Relaxed point defects in CuGa5O8 (F-43m)

Each is one defect in a periodic cell, named by the atoms that it adds and removes. Nearby atoms may have rearranged, and its site needn't be the most stable one. Unless it was free, the lattice is the bulk crystal's, which may come from another functional.

One interstitial Cd atom (CdCu8Ga40O64), relaxed in r2SCAN with the lattice free:
113
Lattice="8.3667 -8.363 0.0008 -8.3653 0.0023 -8.4151 -16.7123 16.749 -16.853" pbc="T T T"
O -15.584 7.27 -24.073
O -17.851 9.538 -24.111
O -19.724 11.416 -24.11
O -13.705 7.235 -22.21
Ga -17.75 9.459 -22.152
O -17.88 11.405 -22.227
Ga -19.823 11.521 -22.16
Ga -15.639 7.345 -22.101
O -15.719 9.411 -22.005
O -19.936 13.551 -22.045
O -13.518 5.197 -20.069
O -15.715 7.435 -19.998
O -17.717 9.403 -20.008
Ga -15.65 9.497 -19.957
Ga -19.826 13.662 -20.013
O -19.749 15.616 -19.958
O -13.705 9.568 -19.874
O -15.577 11.44 -19.874
O -17.875 13.745 -19.946
Ga -10.448 2.135 -18.92
Ga -11.498 7.412 -18.055
O -17.894 15.613 -18.075
O -11.373 5.4 -18.045
O -15.572 9.572 -18.007
O -13.703 11.439 -17.998
Ga -17.724 13.641 -18.036
O -13.565 7.434 -17.876
O -11.565 9.418 -17.877
Ga -13.632 9.5 -17.928
Ga -15.647 11.514 -17.922
O -17.7 11.579 -17.861
O -15.719 13.564 -17.864
Cu -12.5 4.255 -16.798
Cu -16.696 8.464 -16.821
Cu -12.587 12.557 -16.76
O -9.224 5.072 -16.081
O -11.716 7.545 -16.084
O -13.548 9.395 -15.869
O -15.743 11.594 -15.869
Ga -9.416 3.117 -15.778
Ga -7.306 5.317 -15.771
Ga -13.692 7.355 -15.836
Ga -11.435 9.475 -15.83
O -9.526 1.184 -15.651
O -13.724 13.759 -15.679
Ga -11.075 5.765 -15.645
Ga -14.647 10.509 -14.766
O -13.736 7.197 -13.856
O -11.347 9.57 -13.864
O -9.526 3.059 -13.797
O -7.212 5.371 -13.8
Ga -9.42 1.12 -13.702
Ga -5.27 5.282 -13.728
O -7.366 1.017 -13.593
O -5.145 3.231 -13.61
Cu -10.034 5.878 -13.638
O -9.176 7.557 -13.404
O -11.746 4.993 -13.33
Cu -8.404 4.244 -12.641
Cd -12.513 8.36 -12.62
O -3.209 3.231 -11.66
O -7.373 -0.915 -11.649
O -9.325 1.017 -11.643
Ga -7.314 1.139 -11.518
Ga -5.254 3.192 -11.521
Ga -3.176 -3.161 -11.384
O -5.354 1.242 -11.403
O -7.201 3.091 -11.442
O -9.533 5.373 -11.402
Ga -9.369 7.377 -11.421
O -2.986 -1.177 -11.339
Ga -2.068 -6.248 -10.496
Ga -6.302 -2.04 -10.476
Ga -6.282 6.3 -10.524
O -7.194 1.22 -9.564
Ga -1.069 -3.086 -9.45
O -3.026 -3.016 -9.483
O -1.147 -1.135 -9.502
O -5.306 3.103 -9.546
Ga -7.278 3.163 -9.479
O -0.96 -5.13 -9.375
Ga -3.099 -1.059 -9.404
O -5.159 -0.925 -9.369
O -3.216 1.008 -9.379
Ga -5.253 1.137 -9.437
O -7.389 5.184 -9.382
O 0.976 -5.135 -7.42
O -0.976 -3.192 -7.407
O -3.218 -0.947 -7.396
O -5.169 1.006 -7.41
Ga -1.059 -5.265 -7.328
Ga 1.046 -3.087 -7.312
Ga -5.3 -1.038 -7.313
Ga -3.11 1.089 -7.303
O -5.378 5.36 -7.253
O 1.123 -1.133 -7.249
O -3.038 3.025 -7.23
Ga 2.073 -6.253 -6.274
Ga -2.096 -2.077 -6.294
O 1.142 -2.991 -5.358
Ga 3.065 -3.133 -5.254
Ga 1.049 -1.042 -5.298
O -3.011 1.171 -5.348
O 3.158 -5.169 -5.155
O -0.975 -0.942 -5.19
Ga -3.133 3.087 -5.226
Cu 0 -4.201 -4.253
Cu 4.122 -8.305 -4.239
Ga -1.074 -1.043 -3.157
Ga 3.078 -5.238 -3.094
O 5.145 -5.192 -3.134
O 3.147 -3.164 -3.145
Cu -0.007 -0.03 -0.074
